Relaxed structures from a DFT study of CH3CCHC adsorbed on Ni/Si-terminated NiSi(111)

They can include metastable forms and reference structures, such as a clean host or a free molecule. Learned potentials proposed many of the starting structures, and made any amorphous part.

A slab (C4H4Ni42Si48), relaxed in rev-vdW-DF2 with the first 51 atoms held:
98
Lattice="12.2077 0 0 -3.6401 9.4845 0 0 0 25" pbc="T T F"
Si 10.925 0.632 6
Si 5.643 3.794 6
Si 0.36 6.955 6
Ni 10.224 2.833 6.214
Ni 4.942 5.995 6.214
Ni -0.341 9.156 6.214
Si 5.426 0.475 6.349
Si 0.144 3.637 6.349
Si 7.069 6.798 6.349
Si 1.746 1.488 6.425
Si 8.671 4.65 6.425
Si 3.389 7.811 6.425
Ni 3.874 2.291 6.56
Ni -1.409 5.453 6.56
Ni 5.516 8.614 6.56
Si 8.455 1.331 6.774
Si 3.172 4.492 6.774
Si -2.11 7.654 6.774
Ni 6.365 2.25 7.511
Ni 1.083 5.412 7.511
Ni 8.008 8.573 7.511
Ni -0.119 1.743 7.78
Ni 6.806 4.905 7.78
Ni 1.523 8.066 7.78
Si 9.998 2.662 8.517
Si 4.716 5.824 8.517
Si -0.567 8.985 8.517
Ni 2.372 1.702 8.731
Ni 9.297 4.863 8.731
Ni 4.015 8.025 8.731
Si 6.102 0.357 8.942
Si 4.499 2.505 8.866
Si 0.82 3.518 8.942
Si -0.783 5.667 8.866
Si 7.745 6.68 8.942
Si 6.142 8.828 8.866
Ni 8.229 1.16 9.077
Ni 2.947 4.321 9.077
Ni -2.336 7.483 9.077
Si 0.603 0.2 9.291
Si 7.528 3.361 9.291
Si 2.246 6.522 9.291
Ni 10.721 1.119 10.028
Ni 5.438 4.28 10.028
Ni 0.156 7.441 10.028
Ni 4.236 0.612 10.296
Ni -1.046 3.773 10.296
Ni 5.879 6.934 10.296
Si 2.147 1.531 11.033
Si 9.072 4.692 11.033
Si 3.789 7.854 11.033
Ni 6.722 0.561 11.214
Ni 1.418 3.726 11.277
Ni 8.35 6.892 11.294
Si 8.861 1.365 11.417
Si 3.577 4.497 11.419
Si -0.099 5.551 11.419
Si -1.705 7.665 11.415
Si 5.166 2.366 11.517
Si 6.787 8.707 11.477
Ni 7.304 3.166 11.572
Ni 2.047 6.335 11.567
Ni -3.261 9.468 11.551
Si -0.327 2.2 11.778
Si 6.6 5.37 11.794
Si 1.332 8.555 11.795
Ni 4.505 6.313 12.535
Ni 9.736 3.15 12.592
Ni -0.843 9.44 12.656
Ni -1.959 5.73 12.774
Ni 4.894 8.964 12.849
Ni 3.261 2.61 12.874
Si 6.531 0.346 13.612
Ni 0.525 5.653 13.598
Ni 5.71 2.582 13.745
Si 1.211 3.401 13.669
Si 8.115 6.702 13.684
Ni 7.357 8.944 13.676
Si 0.902 0.375 13.842
Si 2.61 6.411 13.929
Si 9.405 1.278 14.03
Ni -0.635 1.951 13.964
Si 7.836 3.352 13.95
Si 4.196 4.429 14.025
Ni 6.387 5.112 13.998
Si -0.963 7.464 13.986
Ni 1.16 8.213 13.996
Si 4.203 0.948 14.301
Si -1.137 4.168 14.28
Si 5.78 7.322 14.267
C -2.502 6.602 14.62
C 9.813 5.859 15.883
C -1.779 4.656 15.969
H 9.371 6.332 16.773
H 10.147 2.858 17.122
C 10.595 3.86 17.225
H -0.544 3.7 17.45
H 10.134 4.363 18.088

A slab (C4H4Ni42Si48), relaxed in rev-vdW-DF2 with the first 51 atoms held:
98
Lattice="12.2077 0 0 -3.6401 9.4845 0 0 0 25" pbc="T T F"
Si 10.925 0.632 6
Si 5.643 3.794 6
Si 0.36 6.955 6
Ni 10.224 2.833 6.214
Ni 4.942 5.995 6.214
Ni -0.341 9.156 6.214
Si 5.426 0.475 6.349
Si 0.144 3.637 6.349
Si 7.069 6.798 6.349
Si 1.746 1.488 6.425
Si 8.671 4.65 6.425
Si 3.389 7.811 6.425
Ni 3.874 2.291 6.56
Ni -1.409 5.453 6.56
Ni 5.516 8.614 6.56
Si 8.455 1.331 6.774
Si 3.172 4.492 6.774
Si -2.11 7.654 6.774
Ni 6.365 2.25 7.511
Ni 1.083 5.412 7.511
Ni 8.008 8.573 7.511
Ni -0.119 1.743 7.78
Ni 6.806 4.905 7.78
Ni 1.523 8.066 7.78
Si 9.998 2.662 8.517
Si 4.716 5.824 8.517
Si -0.567 8.985 8.517
Ni 2.372 1.702 8.731
Ni 9.297 4.863 8.731
Ni 4.015 8.025 8.731
Si 6.102 0.357 8.942
Si 4.499 2.505 8.866
Si 0.82 3.518 8.942
Si -0.783 5.667 8.866
Si 7.745 6.68 8.942
Si 6.142 8.828 8.866
Ni 8.229 1.16 9.077
Ni 2.947 4.321 9.077
Ni -2.336 7.483 9.077
Si 0.603 0.2 9.291
Si 7.528 3.361 9.291
Si 2.246 6.522 9.291
Ni 10.721 1.119 10.028
Ni 5.438 4.28 10.028
Ni 0.156 7.441 10.028
Ni 4.236 0.612 10.296
Ni -1.046 3.773 10.296
Ni 5.879 6.934 10.296
Si 2.147 1.531 11.033
Si 9.072 4.692 11.033
Si 3.789 7.854 11.033
Ni 6.717 0.581 11.222
Ni 1.428 3.729 11.23
Ni 8.36 6.885 11.281
Si 8.873 1.378 11.403
Si 3.564 4.526 11.402
Si -1.694 7.669 11.427
Si 6.856 8.714 11.401
Si 5.153 2.388 11.477
Si -0.107 5.537 11.487
Ni 0.412 0.012 11.583
Ni 7.31 3.153 11.557
Ni 2.027 6.376 11.612
Si -0.334 2.229 11.807
Si 6.591 5.373 11.825
Si 1.327 8.568 11.825
Ni 4.476 6.305 12.537
Ni 4.973 8.909 12.635
Ni -0.758 9.474 12.556
Ni 9.678 3.106 12.737
Ni 3.257 2.628 12.834
Ni -1.994 5.779 12.865
Si 6.441 0.542 13.567
Si 1.237 3.447 13.62
Ni 7.422 8.788 13.623
Ni 5.685 2.695 13.706
Ni 0.447 5.725 13.71
Si 8.158 6.585 13.668
Si 0.96 0.069 13.939
Si 7.77 3.616 13.86
Ni -0.519 1.865 14.007
Si 4.131 4.425 14.024
Si 2.614 6.354 13.988
Si -1.012 7.597 14.049
Si 9.566 1.047 14.052
Ni 6.259 5.233 14.055
Ni 1.221 8.34 14.085
Si 4.105 1.03 14.329
Si -1.066 4.111 14.289
Si 5.623 7.442 14.31
C 7.984 0.131 14.496
C 2.885 7.675 15.311
C 4.188 8.442 15.405
H 4.495 8.613 16.449
H 1.474 6.624 16.618
C 2.348 7.286 16.681
H 3.135 6.761 17.257
H 2.058 8.179 17.261

A slab (C4H4Ni42Si48), relaxed in rev-vdW-DF2 with the first 51 atoms held:
98
Lattice="12.2077 0 0 -3.6401 9.4845 0 0 0 25" pbc="T T F"
Si 10.925 0.632 6
Si 5.643 3.794 6
Si 0.36 6.955 6
Ni 10.224 2.833 6.214
Ni 4.942 5.995 6.214
Ni -0.341 9.156 6.214
Si 5.426 0.475 6.349
Si 0.144 3.637 6.349
Si 7.069 6.798 6.349
Si 1.746 1.488 6.425
Si 8.671 4.65 6.425
Si 3.389 7.811 6.425
Ni 3.874 2.291 6.56
Ni -1.409 5.453 6.56
Ni 5.516 8.614 6.56
Si 8.455 1.331 6.774
Si 3.172 4.492 6.774
Si -2.11 7.654 6.774
Ni 6.365 2.25 7.511
Ni 1.083 5.412 7.511
Ni 8.008 8.573 7.511
Ni -0.119 1.743 7.78
Ni 6.806 4.905 7.78
Ni 1.523 8.066 7.78
Si 9.998 2.662 8.517
Si 4.716 5.824 8.517
Si -0.567 8.985 8.517
Ni 2.372 1.702 8.731
Ni 9.297 4.863 8.731
Ni 4.015 8.025 8.731
Si 6.102 0.357 8.942
Si 4.499 2.505 8.866
Si 0.82 3.518 8.942
Si -0.783 5.667 8.866
Si 7.745 6.68 8.942
Si 6.142 8.828 8.866
Ni 8.229 1.16 9.077
Ni 2.947 4.321 9.077
Ni -2.336 7.483 9.077
Si 0.603 0.2 9.291
Si 7.528 3.361 9.291
Si 2.246 6.522 9.291
Ni 10.721 1.119 10.028
Ni 5.438 4.28 10.028
Ni 0.156 7.441 10.028
Ni 4.236 0.612 10.296
Ni -1.046 3.773 10.296
Ni 5.879 6.934 10.296
Si 2.147 1.531 11.033
Si 9.072 4.692 11.033
Si 3.789 7.854 11.033
Ni 6.726 0.569 11.229
Ni 8.353 6.863 11.25
Ni 1.433 3.733 11.268
Si 8.862 1.332 11.409
Si 3.581 4.509 11.421
Si -1.72 7.654 11.427
Si 5.178 2.371 11.501
Si -0.137 5.537 11.48
Si 6.801 8.697 11.492
Ni 7.324 3.182 11.58
Ni 2.014 6.327 11.579
Ni -3.259 9.482 11.584
Si -0.273 2.212 11.754
Si 6.576 5.384 11.796
Si 1.337 8.551 11.784
Ni 9.851 3.092 12.493
Ni 4.488 6.316 12.54
Ni -0.784 9.451 12.544
Ni 3.302 2.625 12.869
Ni -2.057 5.685 12.897
Ni 4.921 8.967 12.866
Si 6.543 0.271 13.628
Si 8.146 6.718 13.605
Ni 5.767 2.556 13.728
Si 1.264 3.409 13.678
Ni 0.444 5.669 13.678
Ni 7.345 8.855 13.754
Ni -0.482 1.817 13.931
Si 7.928 3.295 13.869
Si 2.579 6.367 13.936
Si 9.489 1.295 14.027
Ni 6.367 5.109 14.016
Si -1.047 7.543 14.008
Ni 1.148 8.183 13.972
Si -2.692 9.482 13.951
Si 4.209 4.422 14.065
Si 4.222 0.921 14.233
Si -1.038 4.059 14.309
Si 5.727 7.302 14.297
C 8.499 5.066 14.47
C 9.102 4.899 15.817
C 10.349 4.388 15.973
H 8.485 5.154 16.692
C -1.205 4.119 17.293
H -0.942 3.053 17.39
H -0.265 4.686 17.396
H 10.342 4.389 18.131

A slab (C4H4Ni42Si48), relaxed in rev-vdW-DF2 with the first 51 atoms held:
98
Lattice="12.2077 0 0 -3.6401 9.4845 0 0 0 25" pbc="T T F"
Si 10.925 0.632 6
Si 5.643 3.794 6
Si 0.36 6.955 6
Ni 10.224 2.833 6.214
Ni 4.942 5.995 6.214
Ni -0.341 9.156 6.214
Si 5.426 0.475 6.349
Si 0.144 3.637 6.349
Si 7.069 6.798 6.349
Si 1.746 1.488 6.425
Si 8.671 4.65 6.425
Si 3.389 7.811 6.425
Ni 3.874 2.291 6.56
Ni -1.409 5.453 6.56
Ni 5.516 8.614 6.56
Si 8.455 1.331 6.774
Si 3.172 4.492 6.774
Si -2.11 7.654 6.774
Ni 6.365 2.25 7.511
Ni 1.083 5.412 7.511
Ni 8.008 8.573 7.511
Ni -0.119 1.743 7.78
Ni 6.806 4.905 7.78
Ni 1.523 8.066 7.78
Si 9.998 2.662 8.517
Si 4.716 5.824 8.517
Si -0.567 8.985 8.517
Ni 2.372 1.702 8.731
Ni 9.297 4.863 8.731
Ni 4.015 8.025 8.731
Si 6.102 0.357 8.942
Si 4.499 2.505 8.866
Si 0.82 3.518 8.942
Si -0.783 5.667 8.866
Si 7.745 6.68 8.942
Si 6.142 8.828 8.866
Ni 8.229 1.16 9.077
Ni 2.947 4.321 9.077
Ni -2.336 7.483 9.077
Si 0.603 0.2 9.291
Si 7.528 3.361 9.291
Si 2.246 6.522 9.291
Ni 10.721 1.119 10.028
Ni 5.438 4.28 10.028
Ni 0.156 7.441 10.028
Ni 4.236 0.612 10.296
Ni -1.046 3.773 10.296
Ni 5.879 6.934 10.296
Si 2.147 1.531 11.033
Si 9.072 4.692 11.033
Si 3.789 7.854 11.033
Ni 6.714 0.549 11.232
Ni 1.455 3.728 11.216
Ni 8.364 6.896 11.231
Si 8.851 1.34 11.408
Si -1.701 7.682 11.405
Si 6.818 8.712 11.446
Si 5.167 2.366 11.475
Si 3.593 4.552 11.451
Si -0.111 5.526 11.471
Ni 0.39 0.016 11.57
Ni 7.315 3.166 11.577
Ni 2.035 6.333 11.592
Si 6.614 5.387 11.748
Si -0.293 2.239 11.794
Si 1.298 8.558 11.797
Ni 9.791 3.125 12.508
Ni -0.817 9.48 12.556
Ni -2.015 5.783 12.821
Ni 4.48 6.328 12.755
Ni 4.925 8.947 12.825
Ni 3.28 2.631 12.864
Si 6.519 0.212 13.636
Si 1.243 3.472 13.63
Si 8.217 6.669 13.631
Ni 7.401 8.901 13.644
Ni 5.781 2.482 13.709
Ni 0.332 5.706 13.712
Si 0.942 0.123 13.947
Ni 6.616 4.957 13.896
Si 2.344 6.573 13.939
Si 9.521 1.211 14.018
Ni -0.51 1.884 13.983
Si 7.93 3.097 13.952
Si 4.39 4.268 13.967
Si -1.179 7.582 14.033
Ni 0.981 8.292 14.003
Si 5.918 7.335 14.247
Si 4.165 0.989 14.271
Si -1.13 4.064 14.253
C 3.731 5.779 14.795
C 4.305 6.324 16.033
C 5.412 7.098 16.023
H 3.775 6.076 16.965
H 6.118 8.794 17.144
C 6.09 7.694 17.214
H 7.141 7.362 17.273
H 5.585 7.415 18.151

A slab (C4H4Ni42Si48), relaxed in rev-vdW-DF2 with the first 51 atoms held:
98
Lattice="12.2077 0 0 -3.6401 9.4845 0 0 0 25" pbc="T T F"
Si 10.925 0.632 6
Si 5.643 3.794 6
Si 0.36 6.955 6
Ni 10.224 2.833 6.214
Ni 4.942 5.995 6.214
Ni -0.341 9.156 6.214
Si 5.426 0.475 6.349
Si 0.144 3.637 6.349
Si 7.069 6.798 6.349
Si 1.746 1.488 6.425
Si 8.671 4.65 6.425
Si 3.389 7.811 6.425
Ni 3.874 2.291 6.56
Ni -1.409 5.453 6.56
Ni 5.516 8.614 6.56
Si 8.455 1.331 6.774
Si 3.172 4.492 6.774
Si -2.11 7.654 6.774
Ni 6.365 2.25 7.511
Ni 1.083 5.412 7.511
Ni 8.008 8.573 7.511
Ni -0.119 1.743 7.78
Ni 6.806 4.905 7.78
Ni 1.523 8.066 7.78
Si 9.998 2.662 8.517
Si 4.716 5.824 8.517
Si -0.567 8.985 8.517
Ni 2.372 1.702 8.731
Ni 9.297 4.863 8.731
Ni 4.015 8.025 8.731
Si 6.102 0.357 8.942
Si 4.499 2.505 8.866
Si 0.82 3.518 8.942
Si -0.783 5.667 8.866
Si 7.745 6.68 8.942
Si 6.142 8.828 8.866
Ni 8.229 1.16 9.077
Ni 2.947 4.321 9.077
Ni -2.336 7.483 9.077
Si 0.603 0.2 9.291
Si 7.528 3.361 9.291
Si 2.246 6.522 9.291
Ni 10.721 1.119 10.028
Ni 5.438 4.28 10.028
Ni 0.156 7.441 10.028
Ni 4.236 0.612 10.296
Ni -1.046 3.773 10.296
Ni 5.879 6.934 10.296
Si 2.147 1.531 11.033
Si 9.072 4.692 11.033
Si 3.789 7.854 11.033
Ni 1.457 3.716 11.222
Ni 8.373 6.872 11.211
Ni 6.71 0.544 11.275
Si 8.84 1.348 11.42
Si 3.583 4.508 11.413
Si -1.697 7.671 11.42
Si 5.186 2.375 11.497
Si -0.12 5.524 11.495
Si 6.838 8.693 11.469
Ni 0.399 0.01 11.594
Ni 7.326 3.182 11.615
Ni 2.017 6.325 11.574
Si -0.297 2.229 11.78
Si 6.583 5.403 11.779
Si 1.303 8.543 11.766
Ni 9.769 3.13 12.532
Ni 4.474 6.312 12.532
Ni -0.817 9.461 12.619
Ni 4.957 8.935 12.807
Ni 3.294 2.646 12.898
Ni -2.047 5.764 12.856
Si 1.237 3.422 13.618
Si 8.15 6.719 13.592
Ni 5.761 2.772 13.705
Ni 0.393 5.645 13.722
Ni 7.309 8.906 13.734
Si 2.977 9.168 13.729
Si 7.984 3.656 13.937
Si 2.522 6.364 13.945
Ni 0.996 8.08 13.904
Si 0.866 0.049 13.993
Ni -0.551 1.869 13.965
Ni 6.368 5.211 13.979
Si -1.19 7.534 14.041
Si 9.434 1.242 14.052
Si 4.188 4.488 14.059
Si 4.259 0.956 14.186
Si -1.097 4.056 14.221
Si 5.764 7.345 14.309
C 6.02 1.089 14.805
C 8.288 2.252 15.291
C 6.809 2.046 15.458
H 6.38 2.615 16.294
H 10.007 2.918 16.487
C 8.966 2.592 16.619
H 8.419 3.396 17.139
H 8.976 1.707 17.278
